Relaxed structures from a DFT study of these cases:
- an O vacancy with 2 N in place of 2 O beside it near the interface of amorphous HfO2 on amorphous In2O3
- an O vacancy near the interface of amorphous HfO2 on amorphous In2O3

They can include metastable forms and reference structures, such as a clean host or a free molecule. Learned potentials proposed many of the starting structures, and made any amorphous part.

A periodic cell (Hf40In52N2O155, charge +2), relaxed in HSE06:
249
Lattice="11 0 0 0 11 0 0 0 26.2338" pbc="T T T"
O 10.755 9.326 0.182
O 9.26 6.937 0.267
Hf 7.607 8.074 0.273
O 5.707 9.473 0.291
O 0.874 0.683 0.387
Hf 5.477 5.4 0.381
In 9.596 0.077 0.53
O 3.753 6.345 0.473
O 7.598 0.849 0.657
O 2.481 3.478 0.717
O 10.789 4.478 0.95
In 1.755 5.541 0.869
In 0.632 2.579 1.241
In 4.222 8.253 1.205
O 2.592 9.557 1.206
In 5.705 0.336 1.474
O 3.742 1.248 1.599
O 6.359 7.064 1.613
O 8.535 9.313 1.695
O 9.778 1.72 1.885
In 7.919 2.846 2.072
In 10.576 8.474 2.145
O 5.387 4.575 2.194
O 0.76 6.8 2.365
In 2.144 0.058 2.542
In 3.825 3.171 2.591
O 6.08 2.008 2.754
O 8.307 4.797 2.84
O 2.383 4.794 2.969
O 1.344 1.881 3.12
In 10.29 5.391 3.108
O 3.803 7.85 3.182
O 5.851 10.195 3.285
In 6.615 5.905 3.377
O 0.432 9.98 3.357
In 7.656 8.976 3.582
O 9.318 7.536 3.696
In 10.367 1.539 3.934
In 2.278 6.755 4.045
O 8.381 2.199 4.178
O 10.661 3.636 4.244
In 6.636 0.963 4.51
O 6.4 7.656 4.529
O 2.988 10.663 4.466
O 3.599 2.809 4.667
In 4.529 9.08 4.688
In 1.656 3.972 4.828
O 8.14 10.503 4.848
O 0.5 6.034 4.979
O 6.596 5.102 5.311
In 1.204 9.916 5.427
O 3.226 5.442 5.551
O 10.717 0.56 5.697
In 8.343 3.674 5.65
In 9.901 7.235 5.71
O 2.413 8.176 5.699
In 3.424 1.119 5.935
O 5.295 0.079 6.027
O 6.492 2.6 5.974
In 4.834 4.111 5.952
O 9.24 5.388 6.333
O 4.87 8.241 6.612
O 10.746 8.95 6.564
In 6.522 6.79 6.655
In 9.019 10.292 6.655
O 1.231 3.29 6.818
O 8.258 8.029 6.877
O 2.003 0.256 7.217
O 4.076 2.608 7.346
In 3.299 6.842 7.251
In 0.157 1.58 7.529
O 9.4 2.897 7.452
In 10.831 4.804 7.497
In 5.997 1.55 7.635
O 4.997 5.501 7.627
In 5.757 9.637 7.865
O 7.433 10.939 7.964
O 1.866 5.528 8.18
O 10.12 10.962 8.381
In 2.686 3.607 8.556
O 7.587 5.271 8.63
O 10.545 6.904 8.557
In 0.055 9.018 8.678
O 4.673 0.167 8.777
O 6.396 7.923 8.765
In 8.408 7.197 9.012
In 2.629 0.32 9.35
O 6.497 2.56 9.341
O 1.385 2.073 9.379
In 8.561 3.499 9.381
O 10.569 4.315 9.588
In 5.762 4.766 9.598
O 3.726 7.653 9.614
O 9.373 8.93 9.908
O 1.506 9.713 9.915
In 0.916 6.077 10.04
In 8.588 10.866 9.979
O 3.902 3.996 10.151
In 5.571 1.079 10.609
O 9.25 1.793 10.614
N 2.808 7.137 10.589
O 6.631 10.212 10.681
In 5.69 8.084 10.76
O 7.652 7.256 11.037
O 3.599 0.922 11.149
In 0.315 2.889 11.115
O 7.547 4.127 11.206
O 5.417 6.031 11.282
O 1.432 4.734 11.601
O 0.149 7.26 11.675
In 1.829 8.578 11.719
In 3.482 5.429 11.902
In 9.265 8.088 11.987
O 6.559 1.343 12.383
O 8.882 10.085 12.383
In 8.253 2.6 12.456
In 7.196 5.704 12.51
O 10.135 3.598 12.743
O 1.194 1.889 12.826
In 3.236 2.137 12.764
O 5.481 8.801 12.834
In 6.853 10.397 13.001
O 4.279 3.836 13.111
In 10.867 5.509 13.102
O 8.978 6.438 13.211
O 1.18 9.793 13.164
O 3.179 6.725 13.717
In 10.298 10.604 13.839
O 9.379 1.495 13.99
O 5.85 5.943 14.131
O 7.227 3.442 14.187
O 3.892 1 14.363
O 1.236 4.323 14.444
Hf 0.215 2.629 14.591
Hf 4.839 7.771 14.56
O 0.341 6.671 14.716
In 2.411 10.497 14.671
Hf 5.354 4.099 14.849
O 7.082 0.172 15.029
O 9.403 9.143 15.035
O 0.643 0.409 15.248
Hf 2.172 5.935 15.443
Hf 8.05 2.137 15.598
O 6.55 8.21 15.596
N 3.976 9.538 15.62
O 9.678 3.471 15.688
O 3.534 4.095 15.84
Hf 5.054 0.476 16.018
O 8.913 6.118 16.136
O 5.954 2.422 16.206
Hf 10.386 7.697 16.15
O 3.932 6.933 16.261
O 1.468 7.824 16.415
O 1.034 2.392 16.527
O 9.268 0.752 16.571
O 6.021 5.082 16.617
Hf 8.263 10.036 16.574
Hf 7.126 6.852 16.88
Hf 3.089 8.505 17.247
O 1.678 5.173 17.316
O 6.305 10.453 17.341
Hf 0.318 0.56 17.421
O 3.775 1.07 17.364
Hf 2.565 3.33 17.446
Hf 9.347 4.581 17.353
O 8.569 8.191 17.418
O 10.477 9.627 17.38
O 8.046 3.013 17.535
O 1.933 10.233 17.821
Hf 6.294 3.813 18.066
O 10.656 6.839 18.096
O 4.38 3.295 18.512
O 7.712 5.377 18.467
O 6.34 7.641 18.683
O 10.659 4.206 18.757
O 1.623 1.621 18.892
O 4.159 9.231 18.933
O 8.294 10.209 18.883
O 10.199 1.374 19.031
Hf 9.932 8.591 19.116
Hf 3.145 0.248 19.167
O 2.654 7.076 19.207
Hf 6.29 9.671 19.165
Hf 1.001 5.861 19.265
O 2.151 4.013 19.536
O 5.16 0.257 19.783
Hf 0.301 2.828 20.053
O 5.938 4.487 20.125
O 8.728 7.405 20.114
Hf 6.958 6.444 20.269
Hf 8.912 0.555 20.378
Hf 3.993 3.571 20.474
O 10.437 10.054 20.467
O 7.222 1.838 20.647
O 0.246 7.59 20.565
Hf 3.504 8.145 20.608
O 2.34 10.035 20.771
O 3.426 1.663 20.887
O 0.206 4.98 21.123
O 5.252 7.331 21.145
O 7.002 10.137 21.124
O 8.37 5.136 21.234
O 9.646 2.405 21.277
Hf 5.702 0.787 21.638
Hf 7.339 3.556 21.806
O 3.107 4.669 21.889
Hf 9.749 6.554 21.871
Hf 0.711 9.269 21.942
O 1.066 2.539 22.013
O 5.304 2.8 22.163
O 7.65 7.492 22.202
O 2.422 7.966 22.244
O 9.061 0.162 22.39
Hf 2.52 1.078 22.695
O 9.874 8.507 22.749
O 4.219 10.859 22.691
O 0.711 0.219 22.92
Hf 1.164 4.459 22.948
O 6.22 4.957 22.906
Hf 7.942 9.524 22.938
Hf 10.16 1.751 23.159
O 0.518 6.431 23.23
Hf 6.187 6.905 23.436
O 8.128 2.803 23.462
O 6.69 0.323 23.574
Hf 4.287 4.38 23.551
O 6.035 8.9 23.701
O 3.024 2.686 23.776
O 4.298 6.453 23.773
O 9.194 6.141 23.972
O 10.743 3.551 24.131
O 0.969 8.918 24.088
Hf 2.398 7.186 24.156
O 2.409 5.093 24.401
Hf 4.869 10.283 24.573
O 2.895 0.332 24.778
Hf 10.315 7.729 24.795
O 9.305 1.075 24.941
O 8.476 8.974 24.892
Hf 7.364 1.753 25.051
O 3.422 8.812 25.076
O 4.957 3.876 25.432
O 6.625 6.582 25.381
In 9.412 4.722 25.5
O 5.365 1.082 25.577
Hf 1.671 9.98 25.71
In 3.532 2.137 25.787
O 1.079 7.033 25.768
O 7.806 3.557 26.22

A periodic cell (Hf40In52N2O155, charge +1, net moment 1 μB), relaxed in HSE06:
249
Lattice="11 0 0 0 11 0 0 0 26.2338" pbc="T T T"
O 10.856 9.476 0.119
Hf 7.66 8.151 0.296
O 5.748 9.482 0.298
O 10.923 4.474 0.405
Hf 5.475 5.515 0.367
O 9.44 7.216 0.404
O 1.028 0.813 0.535
O 3.773 6.461 0.516
In 9.757 0.206 0.597
O 7.681 0.798 0.643
In 1.671 5.664 0.794
O 2.666 3.661 0.967
O 2.782 9.683 1.208
In 5.674 0.361 1.37
In 0.716 2.834 1.369
In 4.279 8.271 1.451
O 3.725 1.293 1.568
O 6.377 7.175 1.647
O 8.583 9.376 1.735
O 9.844 1.916 1.869
In 7.915 2.898 2.02
In 10.652 8.365 2.002
O 5.503 4.636 2.131
O 1.455 7.312 2.168
In 2.091 0.18 2.492
O 6.083 2.041 2.559
In 4.135 3.091 2.671
O 0.971 4.812 2.865
O 8.224 4.771 2.952
O 0.18 10.212 3.135
O 5.585 10.237 3.234
O 1.315 1.986 3.262
O 4.164 7.57 3.43
In 7.418 9.26 3.395
In 6.501 5.941 3.454
In 10.098 5.329 3.603
O 10.01 7.423 3.782
In 10.232 1.434 3.903
In 2.296 6.517 3.876
O 8.212 2.07 4.062
O 3.424 4.544 4.161
In 6.308 1.025 4.515
O 7.174 7.591 4.459
O 2.659 10.607 4.496
O 4.33 2.071 4.602
In 1.514 3.653 4.64
O 10.389 3.437 4.7
In 4.174 9.104 4.861
O 7.871 10.528 4.935
In 0.79 9.681 5.115
O 6.354 5.064 5.405
O 2.18 8.104 5.374
In 8.305 3.577 5.559
O 1.235 5.614 5.604
In 8.945 7.509 5.633
O 10.66 0.514 5.691
O 9.213 5.478 5.703
In 4.738 3.789 5.786
In 3.185 0.961 6.08
O 5.08 10.764 6.109
O 6.647 2.445 6.158
O 1.78 2.611 6.411
O 10.325 8.914 6.477
O 4.602 7.963 6.597
In 8.959 10.578 6.658
In 10.732 4.964 7.08
In 5.963 6.373 7.129
In 2.558 6.767 7.059
O 7.57 7.884 7.14
O 4.117 5.251 7.243
O 4.187 2.404 7.426
O 9.612 3.121 7.436
In 0.328 1.597 7.536
O 1.9 10.96 7.48
In 5.977 1.368 7.76
In 5.739 9.369 7.78
O 7.391 10.785 8.039
O 1.524 5.069 8.201
O 10.116 0.099 8.364
O 10.057 6.475 8.37
In 2.943 3.658 8.536
In 0.267 9.226 8.546
O 7.197 5.164 8.578
O 1.656 7.705 8.681
O 4.746 10.95 8.92
In 8.198 7.148 9.027
O 5.878 7.71 9.019
O 1.533 2.183 9.352
In 8.663 3.426 9.386
In 2.709 0.37 9.46
O 6.61 2.399 9.468
O 9.491 8.85 9.721
In 0.612 6.054 9.825
O 10.429 4.278 9.983
In 8.726 10.787 10.036
In 5.95 4.466 10.13
O 1.264 10.13 10.204
O 3.961 4.117 10.258
O 9.303 1.725 10.65
In 5.715 0.85 10.706
O 6.823 10.078 10.844
O 7.711 7.229 11.06
In 5.7 8.046 11.072
O 3.745 0.999 11.21
In 0.488 2.938 11.15
O 7.707 4.127 11.284
N 3.571 7.653 11.252
O 1.557 4.928 11.546
O 0.314 7.313 11.509
O 5.608 5.904 11.643
In 1.865 8.737 11.563
In 9.414 8.079 11.817
In 3.553 5.524 12.018
O 9.098 10.051 12.361
O 6.71 1.312 12.456
In 8.427 2.55 12.482
In 7.414 5.673 12.742
O 1.368 1.926 12.832
In 3.415 2.175 12.848
O 10.297 3.589 12.859
In 0.081 5.528 13.068
O 5.744 8.823 13.107
In 7.105 10.389 13.11
O 4.434 3.88 13.222
O 9.219 6.495 13.157
O 1.279 9.669 13.279
O 3.425 6.672 13.905
In 10.448 10.549 13.88
O 9.509 1.447 14.024
O 7.377 3.492 14.214
O 3.997 0.955 14.409
O 1.425 4.314 14.447
O 6.161 6.029 14.466
Hf 0.361 2.633 14.595
O 0.499 6.646 14.748
Hf 4.99 7.816 14.735
In 2.534 10.436 14.699
Hf 5.502 4.13 14.963
O 7.194 0.184 15.105
O 9.477 9.124 15.068
O 0.776 0.39 15.283
Hf 2.322 5.897 15.521
Hf 8.192 2.114 15.625
O 9.823 3.454 15.702
O 6.695 8.354 15.79
N 4.063 9.541 15.769
O 3.67 4.082 15.91
Hf 5.127 0.502 16.093
O 8.991 6.111 16.097
O 6.085 2.426 16.234
Hf 10.494 7.678 16.152
O 4.089 6.939 16.43
O 1.151 2.377 16.548
O 1.591 7.796 16.492
O 9.365 0.707 16.603
Hf 8.317 9.984 16.611
O 6.095 5.049 16.786
Hf 7.22 6.816 16.882
Hf 9.492 4.595 17.337
O 1.765 5.109 17.338
Hf 0.42 0.545 17.43
O 3.818 1.121 17.407
Hf 3.173 8.477 17.371
O 10.605 9.589 17.383
O 6.365 10.497 17.411
O 8.207 3.01 17.546
Hf 2.699 3.261 17.498
O 8.685 8.139 17.463
O 2.026 10.2 17.971
O 10.741 6.773 18.077
Hf 6.463 3.763 18.168
O 7.881 5.375 18.498
O 4.531 3.302 18.562
O 10.764 4.176 18.759
O 6.434 7.638 18.758
O 1.723 1.64 18.9
O 8.373 10.17 18.897
O 10.297 1.338 19.029
Hf 10.057 8.583 19.118
O 2.833 6.892 19.208
O 4.172 9.167 19.21
Hf 6.366 9.675 19.205
Hf 3.198 0.266 19.287
Hf 1.096 5.809 19.253
O 2.273 3.988 19.557
O 5.232 0.273 19.759
Hf 0.391 2.799 20.051
O 8.925 7.353 20.146
O 6.115 4.469 20.178
Hf 7.163 6.402 20.279
Hf 8.982 0.558 20.372
Hf 4.123 3.622 20.5
O 0.43 7.649 20.533
O 10.475 10.052 20.483
O 7.294 1.859 20.642
Hf 3.746 7.809 20.65
O 3.645 1.727 20.916
O 2.209 10.545 21.014
O 0.326 4.987 21.098
O 7.034 10.147 21.128
O 9.736 2.384 21.266
O 8.514 5.129 21.325
O 5.422 7.051 21.251
Hf 5.734 0.835 21.628
O 1.231 2.529 21.924
Hf 7.448 3.552 21.853
O 3.271 4.813 21.873
Hf 9.912 6.573 21.898
Hf 0.801 9.335 21.94
O 5.423 2.843 22.224
O 7.753 7.522 22.191
O 2.6 8.114 22.188
O 9.102 0.169 22.375
Hf 2.554 1.041 22.659
O 4.305 10.885 22.701
O 9.963 8.539 22.753
Hf 1.334 4.452 22.9
Hf 7.997 9.539 22.932
O 6.372 4.932 23.028
O 0.721 0.28 23.081
O 0.683 6.456 23.14
Hf 10.242 1.718 23.166
O 8.242 2.838 23.519
Hf 6.341 6.89 23.47
O 6.765 0.337 23.569
Hf 4.397 4.401 23.588
O 3.06 2.765 23.749
O 6.089 8.896 23.685
O 10.839 3.552 23.923
O 4.435 6.484 23.853
O 9.318 6.209 24.004
O 1.07 8.97 24.044
Hf 2.487 7.243 24.122
O 2.496 5.151 24.406
Hf 4.931 10.297 24.566
O 2.947 0.418 24.773
Hf 10.384 7.841 24.812
O 8.509 9.002 24.876
O 9.414 1.104 24.959
O 3.467 8.892 25.005
Hf 7.434 1.715 25.07
In 9.438 4.532 25.219
O 6.788 6.589 25.43
O 4.974 3.935 25.48
O 5.394 1.136 25.558
O 1.148 7.172 25.692
Hf 1.79 10.034 25.71
In 3.511 2.247 25.823
O 7.855 3.515 26.166

A periodic cell (Hf40In52N2O155), relaxed in HSE06:
249
Lattice="11 0 0 0 11 0 0 0 26.2338" pbc="T T T"
O 10.856 9.471 0.119
Hf 7.66 8.145 0.292
O 5.745 9.479 0.293
O 10.921 4.469 0.404
Hf 5.472 5.517 0.367
O 9.439 7.21 0.397
O 1.025 0.81 0.532
O 3.771 6.462 0.515
In 9.755 0.2 0.594
O 7.678 0.784 0.633
In 1.669 5.662 0.798
O 2.662 3.658 0.966
O 2.784 9.684 1.206
In 5.672 0.359 1.367
In 0.712 2.831 1.372
In 4.28 8.271 1.458
O 3.723 1.293 1.569
O 6.371 7.173 1.638
O 8.585 9.372 1.729
O 9.837 1.909 1.866
In 7.913 2.909 2.022
In 10.657 8.366 2.007
O 5.5 4.638 2.131
O 1.464 7.317 2.163
In 2.088 0.178 2.496
O 6.084 2.042 2.548
In 4.133 3.091 2.674
O 0.973 4.816 2.86
O 8.228 4.797 2.905
O 0.183 10.21 3.14
O 5.584 10.238 3.224
O 1.313 1.987 3.257
O 4.171 7.57 3.434
In 7.42 9.27 3.393
In 6.504 5.941 3.453
In 10.095 5.323 3.6
O 10.016 7.415 3.773
In 10.221 1.432 3.902
In 2.293 6.519 3.879
O 8.203 2.098 4.061
O 3.422 4.546 4.16
O 7.186 7.594 4.442
In 6.308 1.035 4.517
O 2.662 10.617 4.496
O 4.339 2.079 4.601
In 1.508 3.657 4.644
O 10.386 3.433 4.678
In 4.173 9.105 4.869
O 7.883 10.555 4.911
In 0.798 9.696 5.136
O 6.364 5.068 5.404
O 2.188 8.11 5.358
In 8.321 3.572 5.592
O 1.235 5.614 5.605
In 8.955 7.505 5.628
O 10.651 0.525 5.692
O 9.23 5.474 5.699
In 4.742 3.8 5.79
In 3.191 0.965 6.089
O 5.078 10.763 6.098
O 6.653 2.446 6.165
O 1.78 2.602 6.398
O 10.315 8.926 6.46
O 4.603 7.968 6.608
In 8.95 10.574 6.657
In 10.738 4.992 7.113
In 5.979 6.378 7.147
In 2.577 6.774 7.058
O 7.587 7.884 7.12
O 4.132 5.258 7.244
O 4.19 2.416 7.42
O 9.618 3.135 7.432
In 0.332 1.604 7.541
O 1.893 10.96 7.472
In 5.979 1.382 7.775
In 5.73 9.376 7.799
O 7.379 10.79 8.022
O 1.547 5.068 8.205
O 10.101 0.119 8.362
O 10.025 6.461 8.408
In 2.96 3.659 8.566
O 7.198 5.152 8.595
O 1.57 7.705 8.58
In 0.255 9.257 8.563
O 4.734 10.967 8.912
O 5.951 7.71 9.008
In 8.176 7.176 9.052
O 1.541 2.175 9.349
In 8.679 3.458 9.397
In 2.699 0.35 9.48
O 6.625 2.396 9.482
O 9.475 8.872 9.715
In 0.654 6.081 9.83
O 10.465 4.279 9.961
In 8.717 10.809 10.048
In 5.958 4.452 10.161
O 1.267 10.112 10.223
O 3.979 4.054 10.292
In 5.705 0.864 10.718
O 9.318 1.743 10.657
O 6.821 10.112 10.835
O 7.686 7.283 11.097
N 3.548 7.557 11.068
In 5.586 8.011 11.073
O 3.739 1 11.227
In 0.493 2.944 11.154
O 7.745 4.145 11.291
O 0.327 7.317 11.51
O 1.561 4.907 11.558
In 1.982 8.69 11.554
O 5.643 5.865 11.677
In 9.435 8.094 11.804
In 3.546 5.629 11.994
O 9.101 10.066 12.354
O 6.712 1.331 12.466
In 8.433 2.563 12.491
In 7.438 5.72 12.741
O 1.375 1.933 12.839
In 3.42 2.233 12.828
O 10.303 3.599 12.873
In 0.1 5.542 13.058
O 5.756 8.835 13.126
In 7.106 10.393 13.088
O 4.433 3.923 13.241
O 9.245 6.517 13.165
O 1.283 9.673 13.242
In 10.462 10.547 13.862
O 9.51 1.447 14.028
O 3.467 6.633 13.989
O 7.373 3.493 14.233
O 3.996 0.994 14.4
O 1.424 4.315 14.474
O 6.223 6.065 14.534
Hf 0.361 2.636 14.594
In 2.543 10.463 14.632
Hf 4.993 7.836 14.732
O 0.517 6.648 14.751
Hf 5.506 4.152 14.959
O 7.186 0.19 15.102
O 9.487 9.123 15.062
O 0.779 0.386 15.279
Hf 2.333 5.887 15.54
Hf 8.189 2.106 15.629
O 9.822 3.447 15.714
N 4.043 9.559 15.748
O 6.705 8.395 15.803
O 3.675 4.08 15.93
Hf 5.12 0.514 16.077
O 8.991 6.104 16.085
Hf 10.498 7.672 16.144
O 6.079 2.432 16.245
O 4.135 6.969 16.479
O 1.599 7.775 16.516
O 9.358 0.692 16.605
O 1.148 2.371 16.555
Hf 8.3 9.966 16.592
O 6.072 5.044 16.806
Hf 7.204 6.804 16.835
Hf 9.488 4.596 17.338
Hf 0.415 0.535 17.418
O 3.815 1.115 17.409
O 1.77 5.097 17.362
Hf 3.182 8.498 17.353
O 10.611 9.571 17.38
O 6.354 10.512 17.413
Hf 2.698 3.251 17.501
O 8.677 8.126 17.453
O 8.206 3.005 17.552
O 2.015 10.204 17.979
O 10.731 6.757 18.075
Hf 6.456 3.749 18.164
O 7.872 5.374 18.487
O 4.526 3.283 18.575
O 10.754 4.168 18.766
O 6.43 7.639 18.754
O 1.717 1.635 18.904
O 8.369 10.156 18.893
O 10.294 1.327 19.028
Hf 10.047 8.575 19.106
O 2.837 6.859 19.244
O 4.163 9.162 19.206
Hf 6.361 9.672 19.193
Hf 3.191 0.265 19.283
Hf 1.093 5.801 19.255
O 2.265 3.973 19.573
O 5.223 0.265 19.764
Hf 0.387 2.79 20.049
O 8.923 7.342 20.145
O 6.113 4.46 20.179
Hf 7.159 6.396 20.255
Hf 8.979 0.548 20.365
Hf 4.116 3.615 20.504
O 0.422 7.644 20.532
O 10.467 10.041 20.48
O 7.289 1.849 20.642
Hf 3.753 7.803 20.65
O 3.637 1.722 20.923
O 2.202 10.542 21.019
O 0.318 4.984 21.105
O 7.027 10.139 21.125
O 9.728 2.378 21.262
O 8.506 5.125 21.324
O 5.426 7.033 21.255
Hf 5.729 0.826 21.627
Hf 7.442 3.546 21.848
O 1.218 2.52 21.932
O 3.264 4.802 21.883
Hf 9.905 6.568 21.894
Hf 0.797 9.324 21.933
O 5.418 2.835 22.226
O 7.754 7.521 22.191
O 2.599 8.106 22.185
O 9.098 0.163 22.371
Hf 2.547 1.032 22.66
O 4.301 10.877 22.703
O 9.961 8.534 22.753
Hf 1.328 4.448 22.901
Hf 7.994 9.532 22.928
O 6.37 4.917 23.039
O 0.715 0.273 23.085
O 0.679 6.453 23.142
Hf 10.239 1.714 23.159
O 8.238 2.827 23.512
Hf 6.339 6.88 23.458
O 6.762 0.327 23.569
Hf 4.393 4.393 23.593
O 6.085 8.886 23.683
O 3.056 2.757 23.753
O 10.832 3.547 23.924
O 4.432 6.476 23.852
O 9.314 6.203 24.002
O 1.069 8.964 24.042
Hf 2.485 7.237 24.12
O 2.49 5.146 24.409
Hf 4.93 10.289 24.566
O 2.945 0.411 24.775
Hf 10.382 7.835 24.809
O 8.508 8.999 24.874
O 9.413 1.099 24.956
O 3.464 8.886 25.002
Hf 7.433 1.707 25.066
In 9.434 4.529 25.22
O 6.785 6.585 25.423
O 4.968 3.932 25.486
O 5.391 1.133 25.555
O 1.146 7.167 25.691
Hf 1.788 10.029 25.71
In 3.507 2.241 25.826
O 7.853 3.506 26.16

A periodic cell (Hf40In52N2O155, charge -1, net moment 1 μB), relaxed in HSE06:
249
Lattice="11 0 0 0 11 0 0 0 26.2338" pbc="T T T"
O 10.891 9.497 0.028
Hf 7.732 8.114 0.238
Hf 5.561 5.52 0.343
O 9.532 7.177 0.311
O 5.796 9.466 0.302
O 0.004 4.534 0.386
O 3.864 6.465 0.532
In 9.848 0.234 0.638
O 1.051 0.859 0.579
In 1.792 5.678 0.573
O 7.748 0.84 0.741
O 2.718 3.675 1.001
O 2.746 9.708 1.108
In 5.735 0.358 1.401
In 0.761 2.907 1.429
In 4.242 8.316 1.383
O 3.786 1.29 1.614
O 6.498 7.14 1.627
O 8.641 9.328 1.707
O 9.898 1.967 1.921
In 10.718 8.324 1.914
In 7.943 2.867 2.037
O 5.571 4.628 2.121
O 1.489 7.221 2.068
In 2.102 0.169 2.451
O 6.117 2.038 2.626
In 4.197 3.093 2.7
O 0.989 4.749 2.9
O 8.297 4.741 2.955
O 0.213 10.161 3.073
O 1.349 1.963 3.301
O 5.639 10.241 3.264
In 6.587 5.917 3.432
O 4.178 7.619 3.37
In 7.468 9.237 3.367
In 10.152 5.338 3.636
In 2.342 6.476 3.789
O 10.06 7.443 3.765
In 10.271 1.479 3.948
O 8.234 2.056 4.122
O 3.475 4.542 4.166
O 7.199 7.579 4.458
O 2.652 10.602 4.517
In 6.33 1 4.584
O 4.357 2.055 4.655
In 1.563 3.636 4.66
O 10.423 3.442 4.789
In 4.19 9.101 4.858
In 0.769 9.62 5.048
O 7.87 10.478 4.968
O 2.206 8.073 5.287
O 6.414 5.029 5.411
In 8.301 3.582 5.585
O 1.257 5.61 5.571
In 8.958 7.523 5.65
O 10.673 0.483 5.695
O 9.218 5.495 5.682
In 4.782 3.77 5.814
In 3.185 0.921 6.138
O 5.054 10.736 6.178
O 6.677 2.403 6.255
O 1.798 2.571 6.419
O 10.336 8.919 6.466
O 4.605 7.973 6.629
In 8.957 10.558 6.69
In 10.744 4.98 7.042
In 2.586 6.766 6.987
In 5.993 6.386 7.146
O 4.154 5.267 7.197
O 7.574 7.874 7.169
O 9.615 3.151 7.449
In 0.315 1.597 7.53
O 4.187 2.412 7.463
O 1.877 10.954 7.604
In 5.96 1.406 7.909
In 5.662 9.386 7.891
O 7.363 10.789 8.099
O 1.544 5.066 8.152
O 10.049 6.49 8.325
O 10.091 0.127 8.388
In 2.942 3.658 8.561
O 7.238 5.182 8.621
O 1.667 7.732 8.56
In 0.331 9.296 8.607
O 4.677 10.997 9.032
In 8.225 7.201 9.089
O 5.92 7.713 9.107
O 1.482 2.215 9.341
In 8.668 3.54 9.363
In 2.63 0.395 9.61
O 6.554 2.419 9.629
In 0.673 6.118 9.735
O 9.498 8.893 9.69
O 10.422 4.399 9.991
In 8.591 10.831 10.023
O 4.005 4.348 10.149
In 6.001 4.516 10.211
O 1.275 10.057 10.388
O 9.274 1.836 10.601
In 5.551 0.868 10.916
O 6.631 10.05 10.906
In 0.342 2.923 11.081
O 7.843 7.337 11.192
In 5.668 8.073 11.192
O 3.58 1.246 11.304
O 7.797 4.276 11.311
O 0.427 7.244 11.433
N 3.525 7.615 11.425
O 1.631 4.785 11.521
O 5.709 5.944 11.744
In 9.605 8.257 11.818
In 3.617 5.479 12.002
In 1.923 8.86 11.99
O 9.006 10.314 12.083
In 8.298 2.613 12.438
O 6.734 1.239 12.526
O 0.931 1.61 12.667
In 7.594 5.849 12.781
O 10.241 3.679 12.868
In 0.171 5.542 12.896
In 3.021 2.296 13.062
O 4.471 3.739 13.092
O 5.638 8.827 13.279
O 10.952 8.962 13.336
In 7.17 10.297 13.252
In 10.538 10.99 13.308
O 9.421 6.706 13.369
O 9.271 1.548 13.993
O 7.256 3.604 14.181
O 1.659 3.851 14.192
O 3.903 6.077 14.162
In 2.393 10.276 14.41
O 3.709 1.049 14.53
Hf 0.153 2.611 14.581
O 6.557 6.169 14.594
O 0.736 6.369 14.718
O 8.635 9.184 14.743
Hf 5.386 4.316 14.821
Hf 4.742 7.963 14.922
O 0.598 0.528 15.068
Hf 10.426 8.012 15.124
O 6.899 0.336 15.161
Hf 2.4 5.476 15.508
Hf 7.945 2.197 15.592
O 9.714 3.579 15.647
O 1.204 8.795 15.6
O 3.619 3.864 15.935
N 3.853 9.64 15.859
O 6.266 8.389 16.038
Hf 4.872 0.49 16.122
O 5.942 2.633 16.219
O 9.262 6.431 16.262
O 3.372 7.06 16.399
O 9.16 0.812 16.549
Hf 7.264 6.778 16.533
Hf 8.101 10.051 16.512
O 0.921 2.42 16.586
O 5.779 5.327 16.731
O 10.086 9.377 16.898
Hf 2.368 8.615 17.2
Hf 0.12 0.71 17.325
Hf 9.453 4.651 17.293
O 1.727 4.995 17.359
O 8.079 3.175 17.476
O 6.25 10.669 17.48
O 3.671 1.1 17.596
Hf 2.603 3.077 17.633
O 7.954 8.315 17.817
O 1.477 10.363 17.943
Hf 6.277 3.926 17.991
O 0.703 7.462 18.084
O 7.717 5.55 18.274
O 4.441 3.371 18.551
O 10.647 4.411 18.808
Hf 10.014 8.568 18.812
O 8.491 10.381 18.81
O 1.557 1.653 18.936
O 10.148 1.501 19.018
O 3.234 9.009 19.111
Hf 6.603 9.647 19.122
Hf 2.946 0.114 19.35
Hf 1.253 5.824 19.309
O 5.884 7.797 19.358
O 2.172 3.866 19.617
O 3.186 6.214 19.614
O 9.092 7.167 19.93
O 4.99 10.665 19.939
Hf 0.293 2.888 20.108
O 6.158 4.435 20.087
Hf 7.18 6.373 20.226
O 10.505 9.868 20.273
Hf 8.998 0.553 20.414
Hf 4.118 3.639 20.511
Hf 4.045 7.671 20.467
O 7.244 1.763 20.619
O 0.519 7.418 20.608
O 3.71 1.666 20.787
O 7.219 10.204 21.068
O 0.326 4.889 21.172
O 1.962 10.713 21.21
O 9.649 2.42 21.328
O 8.457 5.098 21.309
Hf 5.661 0.74 21.533
O 5.499 6.656 21.5
Hf 0.869 9.067 21.729
Hf 7.454 3.463 21.838
Hf 9.944 6.497 21.825
O 1.141 2.439 21.986
O 3.23 4.669 21.986
O 7.825 7.548 22.026
O 2.81 8.055 22.026
O 5.401 2.822 22.155
O 9.354 0.079 22.385
O 10.035 8.478 22.65
Hf 2.52 1.048 22.804
O 4.294 10.918 22.752
Hf 8.072 9.522 22.886
Hf 1.353 4.423 22.986
O 6.47 4.77 23.197
O 0.717 6.45 23.154
Hf 10.271 1.74 23.268
Hf 6.461 6.797 23.372
O 6.815 0.288 23.539
O 8.248 2.743 23.507
Hf 4.455 4.372 23.625
O 6.172 8.822 23.649
O 0.865 0.563 23.819
O 3.038 2.79 23.829
O 1.161 9.005 23.83
O 9.309 6.226 23.933
O 10.8 3.606 23.979
O 4.556 6.419 23.969
Hf 2.62 7.288 23.995
O 2.514 5.201 24.488
Hf 5.042 10.289 24.555
Hf 10.479 7.842 24.697
O 8.591 8.971 24.808
O 3.172 0.431 24.887
O 3.512 8.91 24.92
O 9.403 1.09 25.02
Hf 7.474 1.72 25.096
In 9.443 4.646 25.282
O 6.89 6.552 25.411
O 4.994 3.894 25.533
Hf 1.777 10.114 25.529
O 5.514 1.119 25.597
O 1.267 7.309 25.593
In 3.573 2.245 25.889
O 7.898 3.536 26.175
